Relaxed surfaces of Cu6Sn5 (C2/c)

Miller indices refer to the conventional cell with roughly a = 11.0 Å, b = 7.3 Å, c = 9.8 Å, beta = 98.8°. A slab's termination, or an adsorbate's site, needn't be the most stable one. Unless it was free, the lattice is the bulk crystal's, which may come from another functional.

A (001) slab (12 Cu and 10 Sn atoms), relaxed in RPBE with the first 14 atoms held:
22
Lattice="6.7519 0 0 2.6152 6.2249 0 0 0 23.4155" pbc="T T F"
Sn 5.982 2.207 5.986
Sn 2.372 3.041 6.362
Cu 8.74 5.815 6.421
Cu 6.736 4.469 7.285
Sn 4.463 6.128 7.459
Cu 4.594 3.336 8.142
Sn 4.967 0.615 8.657
Cu 2.325 4.591 8.657
Cu 2.604 1.98 9.113
Sn 6.919 3.205 9.725
Cu 0.657 0.482 10.053
Sn 3.785 3.982 10.863
Cu 8.095 5.379 11.143
Sn 3.037 0.551 11.423
Cu 6.135 4.117 12.244
Sn 6.594 1.41 12.541
Cu 4.224 2.623 13.24
Cu 7.124 6.221 13.634
Sn 1.785 3.854 13.664
Cu 2.221 1.19 13.971
Sn 5.061 4.798 14.747
Cu 2.751 6.117 14.66

A (001) slab with OH added as an adsorbate (12 Cu, 1 H, 1 O and 10 Sn atoms), relaxed in RPBE with the first 13 atoms held:
24
Lattice="6.7519 0 0 2.6152 6.2249 0 0 0 23.4155" pbc="T T F"
Sn 5.069 4.765 6.182
Cu 2.758 6.085 6.247
Cu 2.23 1.159 6.939
Sn 1.8 3.826 7.253
Cu 7.129 6.185 7.292
Cu 4.23 2.594 7.683
Sn 6.604 1.374 8.366
Cu 6.165 4.051 8.682
Sn 3.037 0.551 9.492
Cu 8.095 5.379 9.772
Sn 3.785 3.982 10.053
Cu 0.657 0.482 10.863
Sn 6.919 3.205 11.19
Cu 2.587 2.053 11.795
Sn 4.947 0.674 12.154
Cu 2.359 4.657 12.266
Cu 4.618 3.328 12.756
Sn 4.487 6.138 13.415
Cu 6.766 4.518 13.569
Sn 2.303 3.028 14.48
Cu 8.715 5.859 14.487
Sn 5.286 3.261 15.493
O 5.744 1.082 15.781
H 6.31 1.008 16.568

A (001) slab with OH added as an adsorbate (12 Cu, 1 H, 1 O and 10 Sn atoms), relaxed in RPBE with the first 14 atoms held:
24
Lattice="6.7519 0 0 2.6152 6.2249 0 0 0 23.4155" pbc="T T F"
Sn 5.982 2.207 5.986
Sn 2.372 3.041 6.362
Cu 8.74 5.815 6.421
Cu 6.736 4.469 7.285
Sn 4.463 6.128 7.459
Cu 4.594 3.336 8.142
Sn 4.967 0.615 8.657
Cu 2.325 4.591 8.657
Cu 2.604 1.98 9.113
Sn 6.919 3.205 9.725
Cu 0.657 0.482 10.053
Sn 3.785 3.982 10.863
Cu 8.095 5.379 11.143
Sn 3.037 0.551 11.423
Cu 6.117 4.143 12.323
Sn 6.53 1.363 12.538
Cu 4.161 2.537 13.126
Sn 1.824 3.851 13.5
Cu 6.97 6.202 13.795
Cu 2.069 1.147 13.906
Sn 4.791 4.708 14.718
Cu 2.66 6.195 14.898
O 5.058 0.207 15.739
H 4.909 1.137 15.982

A (001) slab with OH added as an adsorbate (12 Cu, 1 H, 1 O and 10 Sn atoms), relaxed in RPBE with the first 14 atoms held:
24
Lattice="6.7519 0 0 2.6152 6.2249 0 0 0 23.4155" pbc="T T F"
Sn 5.982 2.207 5.986
Sn 2.372 3.041 6.362
Cu 8.74 5.815 6.421
Cu 6.736 4.469 7.285
Sn 4.463 6.128 7.459
Cu 4.594 3.336 8.142
Sn 4.967 0.615 8.657
Cu 2.325 4.591 8.657
Cu 2.604 1.98 9.113
Sn 6.919 3.205 9.725
Cu 0.657 0.482 10.053
Sn 3.785 3.982 10.863
Cu 8.095 5.379 11.143
Sn 3.037 0.551 11.423
Cu 6.185 4.039 12.27
Sn 6.592 1.366 12.549
Cu 4.148 2.521 13.165
Cu 7.126 6.137 13.554
Cu 2.217 1.114 14.042
Sn 8.222 3.69 14.268
Sn 4.955 4.656 14.611
Cu 2.697 6.019 14.653
O 6.443 3.79 15.978
H 6.718 4.444 16.646

A (001) slab (12 Cu and 10 Sn atoms), relaxed in RPBE with the first 13 atoms held:
22
Lattice="6.7519 0 0 2.6152 6.2249 0 0 0 23.4155" pbc="T T F"
Sn 5.069 4.765 6.182
Cu 2.758 6.085 6.247
Cu 2.23 1.159 6.939
Sn 1.8 3.826 7.253
Cu 7.129 6.185 7.292
Cu 4.23 2.594 7.683
Sn 6.604 1.374 8.366
Cu 6.165 4.051 8.682
Sn 3.037 0.551 9.492
Cu 8.095 5.379 9.772
Sn 3.785 3.982 10.053
Cu 0.657 0.482 10.863
Sn 6.919 3.205 11.19
Cu 2.602 2.048 11.811
Sn 4.942 0.651 12.238
Cu 2.342 4.615 12.206
Cu 4.606 3.366 12.778
Sn 4.46 6.179 13.435
Cu 6.734 4.527 13.603
Sn 2.388 3.096 14.544
Cu 8.741 5.841 14.452
Sn 6.046 2.239 14.881

A (112) slab with C added as an adsorbate (1 C, 24 Cu and 20 Sn atoms), relaxed in RPBE with the first 22 atoms held:
45
Lattice="6.7519 0 0 0.2491 16.6036 0 0 0 20.9057" pbc="T T F"
Sn 3.278 13.939 5.923
Sn 4.543 7.379 6.034
Sn 0.461 10.905 6.029
Cu 2.502 9.145 6.262
Sn 5.659 0.748 6.469
Sn 1.711 4.167 6.594
Cu 0.195 8.402 7.082
Cu 4.804 9.912 7.095
Cu 2.216 6.778 7.428
Cu 2.828 11.565 7.398
Cu 0.923 13.23 7.352
Cu 5.486 14.811 7.431
Cu 1.28 1.599 7.502
Cu 4.089 5.041 7.481
Cu 3.541 16.416 7.471
Cu 6.121 3.283 7.57
Sn 6.486 6.022 8.244
Sn 3.679 2.395 8.33
Sn 5.367 12.248 8.331
Sn 1.09 15.701 8.338
Cu 3.238 13.982 8.609
Sn 2.498 9.193 8.865
Sn 5.819 9.069 9.533
Cu 5.179 4.31 9.928
Sn 0.56 2.559 9.997
Sn 3.02 6.043 9.995
Sn 4.692 15.84 10.081
Sn 1.826 12.238 10.165
Cu 2.233 14.978 10.837
Cu 0.098 0.059 10.89
Cu 4.86 1.843 10.87
Cu 2.938 3.468 10.888
Cu 4.232 13.212 10.94
Cu 6.098 11.504 10.985
Cu 0.806 4.97 11.094
Cu 5.456 6.758 11.07
Cu 3.452 8.373 11.304
Cu 1.326 9.843 11.312
Sn 6.63 14.099 11.843
Sn 2.48 0.911 11.887
Cu 5.777 9.165 12.15
Sn 3.743 10.899 12.384
C 6.516 5.867 12.452
Sn 5.124 4.255 12.779
Sn 1.162 7.494 12.824

A (112) slab with C added as an adsorbate (1 C, 24 Cu and 20 Sn atoms), relaxed in RPBE with the first 22 atoms held:
45
Lattice="6.7519 0 0 0.2491 16.6036 0 0 0 20.9057" pbc="T T F"
Sn 3.278 13.939 5.923
Sn 4.543 7.379 6.034
Sn 0.461 10.905 6.029
Cu 2.502 9.145 6.262
Sn 5.659 0.748 6.469
Sn 1.711 4.167 6.594
Cu 0.195 8.402 7.082
Cu 4.804 9.912 7.095
Cu 2.216 6.778 7.428
Cu 2.828 11.565 7.398
Cu 0.923 13.23 7.352
Cu 5.486 14.811 7.431
Cu 1.28 1.599 7.502
Cu 4.089 5.041 7.481
Cu 3.541 16.416 7.471
Cu 6.121 3.283 7.57
Sn 6.486 6.022 8.244
Sn 3.679 2.395 8.33
Sn 5.367 12.248 8.331
Sn 1.09 15.701 8.338
Cu 3.238 13.982 8.609
Sn 2.498 9.193 8.865
Sn 5.83 9.074 9.528
Cu 5.053 4.3 9.871
Sn 0.618 2.362 10.014
Sn 2.838 5.944 10.059
Sn 4.683 15.838 10.15
Sn 1.862 12.19 10.196
Cu 5.513 6.693 10.928
Cu 4.266 13.157 10.92
Cu 2.256 14.884 10.869
Cu 2.885 3.363 10.991
Cu 6.126 11.436 11.006
Cu 0.367 16.512 10.977
Cu 4.886 1.791 11.171
Cu 0.603 4.852 11.277
Cu 3.504 8.284 11.284
Cu 1.379 9.799 11.34
C 5.998 3.397 11.467
Sn 6.624 14.007 11.891
Sn 2.488 0.794 12.035
Cu 5.812 9.047 12.127
Sn 1.112 7.291 12.394
Sn 3.791 10.824 12.393
Sn 4.745 4.667 12.762

A (112) slab with C added as an adsorbate (1 C, 24 Cu and 20 Sn atoms), relaxed in RPBE with the first 22 atoms held:
45
Lattice="6.7519 0 0 0.2491 16.6036 0 0 0 20.9057" pbc="T T F"
Sn 3.278 13.939 5.923
Sn 4.543 7.379 6.034
Sn 0.461 10.905 6.029
Cu 2.502 9.145 6.262
Sn 5.659 0.748 6.469
Sn 1.711 4.167 6.594
Cu 0.195 8.402 7.082
Cu 4.804 9.912 7.095
Cu 2.216 6.778 7.428
Cu 2.828 11.565 7.398
Cu 0.923 13.23 7.352
Cu 5.486 14.811 7.431
Cu 1.28 1.599 7.502
Cu 4.089 5.041 7.481
Cu 3.541 16.416 7.471
Cu 6.121 3.283 7.57
Sn 6.486 6.022 8.244
Sn 3.679 2.395 8.33
Sn 5.367 12.248 8.331
Sn 1.09 15.701 8.338
Cu 3.238 13.982 8.609
Sn 2.498 9.193 8.865
Sn 5.917 9.189 9.531
Sn 2.913 5.984 9.943
Cu 5.127 4.258 10.044
Sn 0.536 2.663 10.083
Sn 4.762 15.766 10.104
Sn 1.953 12.209 10.288
Cu 5.435 6.719 10.605
Cu 4.822 1.79 10.785
Cu 0.136 0.073 10.876
Cu 4.379 13.128 10.93
Cu 2.281 14.969 10.851
Cu 2.904 3.501 11.04
Cu 6.271 11.415 11.094
Cu 0.687 5.187 11.234
Cu 3.598 8.366 11.189
Cu 1.486 9.774 11.424
Sn 2.494 0.918 11.86
Sn 6.718 14.078 11.941
Cu 6.025 8.623 12.178
C 6.464 6.604 12.325
Sn 4.026 10.739 12.449
Sn 4.888 5.094 12.825
Sn 1.699 7.355 12.964

A (112) slab with CO2H added as an adsorbate (1 C, 24 Cu, 1 H, 2 O and 20 Sn atoms), relaxed in RPBE with the first 22 atoms held:
48
Lattice="6.7519 0 0 0.2491 16.6036 0 0 0 20.9057" pbc="T T F"
Sn 3.278 13.939 5.923
Sn 4.543 7.379 6.034
Sn 0.461 10.905 6.029
Cu 2.502 9.145 6.262
Sn 5.659 0.748 6.469
Sn 1.711 4.167 6.594
Cu 0.195 8.402 7.082
Cu 4.804 9.912 7.095
Cu 2.216 6.778 7.428
Cu 2.828 11.565 7.398
Cu 0.923 13.23 7.352
Cu 5.486 14.811 7.431
Cu 1.28 1.599 7.502
Cu 4.089 5.041 7.481
Cu 3.541 16.416 7.471
Cu 6.121 3.283 7.57
Sn 6.486 6.022 8.244
Sn 3.679 2.395 8.33
Sn 5.367 12.248 8.331
Sn 1.09 15.701 8.338
Cu 3.238 13.982 8.609
Sn 2.498 9.193 8.865
Sn 5.848 9.074 9.549
Cu 5.111 4.254 9.801
Sn 0.502 2.507 10.068
Sn 2.977 5.991 10.076
Sn 4.666 15.817 10.122
Sn 1.873 12.241 10.226
Cu 4.28 13.199 10.946
Cu 2.205 14.934 10.878
Cu 0.056 0 10.95
Cu 4.801 1.806 10.953
Cu 2.859 3.411 10.98
Cu 5.524 6.671 11.012
Cu 6.144 11.468 11.01
Cu 0.673 5.002 11.052
Cu 3.547 8.33 11.307
Cu 1.406 9.832 11.327
Sn 6.631 14.042 11.946
Sn 2.434 0.867 11.954
Cu 5.851 9.078 12.152
Sn 1.152 7.326 12.396
Sn 3.821 10.858 12.401
Sn 5.078 4.279 12.488
C 6.53 14.152 14.232
O 0.731 13.364 14.824
O 5.747 14.835 14.859
H 0.637 13.485 15.796

A (112) slab with CO2H added as an adsorbate (1 C, 24 Cu, 1 H, 2 O and 20 Sn atoms), relaxed in RPBE with the first 22 atoms held:
48
Lattice="6.7519 0 0 0.2491 16.6036 0 0 0 20.9057" pbc="T T F"
Sn 3.278 13.939 5.923
Sn 4.543 7.379 6.034
Sn 0.461 10.905 6.029
Cu 2.502 9.145 6.262
Sn 5.659 0.748 6.469
Sn 1.711 4.167 6.594
Cu 0.195 8.402 7.082
Cu 4.804 9.912 7.095
Cu 2.216 6.778 7.428
Cu 2.828 11.565 7.398
Cu 0.923 13.23 7.352
Cu 5.486 14.811 7.431
Cu 1.28 1.599 7.502
Cu 4.089 5.041 7.481
Cu 3.541 16.416 7.471
Cu 6.121 3.283 7.57
Sn 6.486 6.022 8.244
Sn 3.679 2.395 8.33
Sn 5.367 12.248 8.331
Sn 1.09 15.701 8.338
Cu 3.238 13.982 8.609
Sn 2.498 9.193 8.865
Sn 5.814 9.077 9.707
Cu 5.141 4.225 9.808
Sn 3.035 5.935 10.001
Sn 0.508 2.51 10.066
Sn 4.661 15.848 10.102
Sn 1.79 12.288 10.163
Cu 0.052 0.026 10.938
Cu 4.234 13.238 10.925
Cu 2.202 14.964 10.856
Cu 4.802 1.815 10.967
Cu 2.858 3.412 10.998
Cu 5.513 6.642 11.003
Cu 6.09 11.507 11.003
Cu 0.678 4.982 11.052
Cu 3.555 8.333 11.292
Cu 1.358 9.88 11.279
Sn 6.611 14.091 11.925
Sn 2.429 0.873 11.975
Sn 1.146 7.361 12.183
Sn 3.732 10.909 12.304
Sn 5.072 4.259 12.502
Cu 5.802 9.211 12.459
C 6.373 8.643 14.268
O 0.538 7.782 14.442
O 5.81 9.146 15.391
H 6.257 8.72 16.161
